Computed properties of Sc2GeS (P63/mmc)

Sc2GeS was derived from Sc2GeTe (P63/mmc; itself a constructed crystal) by replacing Te by S.

Method
r2SCAN: meta-GGA DFT, gave the structure
HSE06: hybrid DFT, relaxed for itself
PBEsol: plane-wave DFT, relaxed for itself
MACE-MPA-0: machine-learned potential, relaxed for itself

Computing times, on virtual CPUs of a shared Intel Xeon server
Method | k-points | One run
r2SCAN | 11×11×3 | 1.8 min on 1 CPU
PBEsol | 11×11×3 | 44 s on 1 CPU
r2SCAN+SOC | 11×11×3 | 2.3 min on 2 CPUs
HISS | 9×9×3 | 2.8 min on 6 CPUs
HSE06 | 9×9×3 | 2.9 min on 6 CPUs
MACE-MPA-0 | n/a | under 1 s on 1 CPU
One run is the wall time to compute the 8-atom cell from scratch, at fixed geometry with those k-points, plus any analysis of its bands, orbitals and charges, which differs between methods.

The formation energy's elemental references include the S8 molecule. HSE06 tends to make a metal's bands too wide and its moments too large, so a GGA is often nearer to measurement. The density of states is a broadened average over interpolated bands, and can be 20% or more from the value at the Fermi level itself.

Structure
Hexagonal, P63/mmc (No. 194), with a = 3.764 Å, c = 12.897 Å
Sc 4f (2/3, 1/3, 0.1209)
Ge 2a (0, 0, 0)
S 2c (1/3, 2/3, 1/4)

Properties
Property | r2SCAN | HSE06 | PBEsol | MACE-MPA-0
Formation energy (eV/atom) | −1.507 | −1.448 | −1.380 | −1.289
Volume per atom (Å³) | 19.78 | 19.76 | 18.93 | 19.79
Bulk modulus (GPa) | n/a | 84 | 88 | 69
Density of states at E_F (states/eV per atom) | 0.24 | 0.16 | 0.46 | n/a
Shear modulus (GPa) | n/a | 47 | 36 | 37
Debye temperature from elasticity (K) | n/a | 415 | 364 | 369
Highest phonon at Γ (cm⁻¹) | 313 | 319 | 312 | 248

It has no band gap in r2SCAN, and the states at the Fermi level are mainly Sc d and Ge p. It has none in HISS or HSE06 either.

Stability
At 0 K, r2SCAN finds no imaginary vibration at the zone centre.